Relaxed surfaces of Nd10Bi3Te3 (P-62m)

Miller indices refer to the conventional cell with roughly a = 9.4 Å, c = 6.5 Å. A slab's termination, or an adsorbate's site, needn't be the most stable one. Unless it was free, the lattice is the bulk crystal's, which may come from another functional.

A (22-41) slab (15 Bi, 50 Nd and 15 Te atoms), relaxed in r2SCAN+rVV10 with the first 32 atoms held:
80
Lattice="15.8957 0 0 7.5868 13.9684 0 0 0 26.0592" pbc="T T F"
Te 15.07 5.338 11.026
Te 11.883 10.695 11.026
Bi 6.247 0.068 11.111
Nd 11.829 0.733 11.063
Bi 3.041 5.457 11.111
Nd 6.29 10.045 11.063
Nd 8.469 2.641 11.63
Nd 4.475 2.662 11.648
Nd 6.363 6.182 11.63
Te 1.527 0.908 11.69
Nd 14.423 2.276 12.166
Nd 8.884 11.588 12.166
Bi 21.781 12.956 12.621
Nd 16.941 7.677 12.699
Nd 14.832 11.222 12.699
Nd 18.826 11.198 12.686
Te 20.248 8.418 13.229
Te 17.062 13.775 13.229
Bi 11.425 3.148 13.314
Nd 17.007 3.813 13.266
Bi 8.22 8.537 13.314
Nd 11.468 13.125 13.266
Nd 13.648 5.721 13.833
Nd 11.541 9.262 13.833
Te 6.705 3.988 13.893
Nd 9.654 5.742 13.851
Nd 6.475 0.7 14.37
Nd 3.706 5.356 14.37
Bi 3.477 2.068 14.824
Nd 0.522 0.31 14.889
Nd 12.423 0.334 14.903
Nd 6.223 10.757 14.903
Nd 14.199 5.273 7.885
Nd 11.41 9.961 7.885
Bi 11.382 6.77 8.111
Nd 6.527 1.693 8.386
Nd 4.603 4.928 8.386
Nd 8.421 5.009 8.59
Te 9.761 2.152 8.824
Nd 16.997 6.898 8.793
Te 6.55 7.55 8.824
Nd 14.174 11.643 8.793
Bi 13.844 2.326 8.872
Bi 8.652 11.055 8.872
Nd 17.082 3.191 9.414
Nd 10.957 13.488 9.414
Te 19.889 11.831 9.513
Nd 22.751 13.533 9.588
Nd 19.555 8.563 9.954
Nd 16.858 13.097 9.954
Bi 16.461 9.792 10.33
Nd 11.731 4.544 10.455
Nd 9.592 8.14 10.455
Nd 13.543 8.056 10.525
Te 14.653 2.889 15.437
Te 9.532 11.497 15.437
Bi 16.594 6.233 15.485
Bi 13.398 11.607 15.485
Nd 9.082 2.271 15.563
Nd 6.33 6.897 15.563
Nd 14.946 8.891 16.02
Te 12.119 7.209 16.226
Nd 18.916 8.647 16.184
Nd 16.627 12.495 16.184
Nd 11.613 3.912 16.623
Nd 8.98 8.338 16.623
Nd 5.765 3.429 16.957
Nd 17.55 3.482 17.106
Bi 8.597 5.114 17.109
Nd 11.436 13.76 17.106
Te 6.984 0.669 17.572
Te 3.921 5.818 17.572
Nd 14.456 5.256 17.658
Nd 11.518 10.194 17.658
Bi 11.131 0.846 17.787
Bi 6.056 9.378 17.787
Nd 20.03 11.915 17.976
Nd 14.375 1.355 18.161
Te 17.124 10.186 18.151
Nd 8.051 11.985 18.161

A (11-20) slab (9 Bi, 30 Nd and 9 Te atoms), relaxed in r2SCAN+rVV10 with the first 16 atoms held:
48
Lattice="6.4153 0 0 0 16.2528 0 0 0 28.5023" pbc="T T F"
Nd 1.607 5.418 12.452
Nd 4.808 5.418 12.452
Nd 1.607 10.835 12.452
Nd 4.808 10.835 12.452
Bi 0 8.126 13.524
Nd 3.208 2.06 13.641
Nd 3.208 14.193 13.641
Bi 0 3.135 14.262
Bi 0 13.118 14.262
Nd 0 0 14.833
Nd 3.208 8.126 14.765
Te 3.208 5.01 15.344
Te 3.208 11.243 15.344
Nd 0 6.064 15.953
Nd 0 10.189 15.953
Te 3.208 0 16.051
Nd 1.62 2.641 7.845
Nd 4.796 2.641 7.845
Nd 1.62 13.612 7.845
Nd 4.796 13.612 7.845
Bi 0 0 8.808
Nd 3.208 5.857 9.015
Nd 3.208 10.396 9.015
Bi 0 5.073 9.375
Bi 0 11.18 9.375
Nd 3.208 0 10.161
Nd 0 8.126 10.307
Te 3.208 3.096 10.685
Te 3.208 13.157 10.685
Nd 0 2.096 11.249
Nd 0 14.156 11.249
Te 3.208 8.126 11.258
Nd 1.594 2.689 17.154
Nd 4.821 2.689 17.154
Nd 1.594 13.564 17.154
Nd 4.821 13.564 17.154
Bi 0 0 18.332
Nd 3.208 5.929 18.433
Nd 3.208 10.323 18.433
Bi 0 5.076 18.92
Bi 0 11.177 18.92
Nd 3.208 0 19.288
Nd 0 8.126 19.556
Te 3.208 3.008 20.117
Te 3.208 13.245 20.117
Nd 0 2.337 20.464
Nd 0 13.915 20.464
Te 3.208 8.126 20.596

A (0001) slab (6 Bi, 20 Nd and 6 Te atoms), relaxed in r2SCAN+rVV10 with the first 14 atoms held:
32
Lattice="9.3836 0 0 -4.6918 8.1264 0 0 0 28.3506" pbc="T T F"
Nd 2.382 0 12.568
Bi 5.764 0 12.568
Nd -1.191 2.062 12.568
Bi 1.81 3.135 12.568
Bi -2.882 4.991 12.568
Nd 3.501 6.064 12.568
Nd 4.692 2.709 14.175
Nd 0 5.418 14.175
Te 3.599 0 15.776
Nd 7.005 0 15.776
Nd 1.189 2.06 15.776
Te -1.799 3.117 15.776
Te 2.892 5.01 15.776
Nd -3.503 6.067 15.776
Nd 4.692 2.709 7.855
Te 3.655 0.023 9.223
Te 7.536 3.154 9.223
Te 2.884 4.95 9.223
Nd 1.171 2.045 9.555
Nd -3.507 6.09 9.555
Nd 2.336 8.118 9.555
Nd 0 5.418 10.793
Nd 4.692 2.709 10.956
Nd 0 5.418 17.389
Nd 4.692 2.709 17.517
Nd 2.403 0.012 18.747
Nd 8.172 2.075 18.747
Nd 3.5 6.039 18.747
Bi 1.814 3.147 19.162
Bi -2.873 4.982 19.162
Bi 1.059 8.124 19.162
Nd 0 5.418 20.529

A (22-41) slab (15 Bi, 50 Nd and 15 Te atoms), relaxed in r2SCAN+rVV10 with the first 26 atoms held:
80
Lattice="15.8957 0 0 7.5868 13.9684 0 0 0 26.536" pbc="T T F"
Nd 14.832 8.823 11.648
Nd 18.826 8.802 11.63
Nd 16.72 12.342 11.63
Te 11.883 7.069 11.69
Nd 11.653 3.78 12.166
Nd 8.884 8.436 12.166
Bi 8.655 5.148 12.621
Nd 5.7 3.39 12.686
Nd 17.601 3.414 12.699
Nd 11.401 13.838 12.699
Te 7.122 0.61 13.229
Te 3.935 5.967 13.229
Bi 10.989 0.729 13.314
Nd 14.238 5.317 13.266
Bi 5.886 9.309 13.314
Nd 11.468 9.973 13.266
Nd 14.311 1.454 13.833
Nd 8.108 11.882 13.833
Te 17.062 10.149 13.893
Nd 20.01 11.903 13.851
Nd 16.832 6.86 14.37
Nd 14.062 11.516 14.37
Bi 13.833 8.229 14.824
Nd 8.993 2.949 14.903
Nd 6.884 6.495 14.903
Nd 10.878 6.471 14.889
Nd 8.65 11.427 7.867
Bi 21.801 12.983 8.195
Nd 16.852 7.763 8.361
Nd 14.976 11.072 8.374
Nd 18.804 11.19 8.57
Te 20.083 8.311 8.806
Nd 11.456 13.064 8.796
Te 16.904 13.7 8.805
Bi 11.457 3.297 8.89
Nd 16.755 3.772 8.855
Bi 8.294 8.499 8.869
Nd 13.679 5.64 9.417
Nd 11.539 9.353 9.441
Te 6.748 4.021 9.486
Nd 9.606 5.719 9.57
Nd 6.4 0.756 9.924
Nd 3.716 5.269 9.884
Nd 12.38 0.501 10.303
Bi 3.287 1.997 10.283
Nd 6.187 10.719 10.48
Nd 0.409 0.246 10.566
Nd 9.051 2.232 10.962
Nd 6.265 6.885 10.99
Te 9.526 11.518 11.018
Te 14.662 2.912 11.095
Bi 16.625 6.21 11.095
Bi 13.407 11.639 11.089
Te 9.108 9.051 15.442
Te 12.298 3.683 15.462
Bi 16.173 3.785 15.517
Nd 19.43 8.421 15.548
Bi 11.06 12.383 15.49
Nd 16.665 13.059 15.569
Nd 1.773 1.045 16.016
Nd 3.645 4.609 16.062
Nd 5.772 0.893 16.182
Te 22.433 13.314 16.165
Nd 11.744 0.544 16.593
Nd 6.061 10.039 16.622
Nd 16.099 9.586 16.952
Nd 14.117 5.935 17.092
Nd 12.003 9.638 17.13
Bi 18.944 11.273 17.102
Te 17.329 6.784 17.596
Te 14.264 11.979 17.566
Nd 8.905 11.442 17.668
Bi 8.813 1.552 17.795
Nd 14.289 2.223 17.769
Bi 5.553 6.978 17.781
Nd 6.949 4.12 18.002
Te 3.882 2.323 18.244
Nd 10.724 4.217 18.161
Nd 8.803 7.508 18.155
Nd 17.079 3.863 18.657
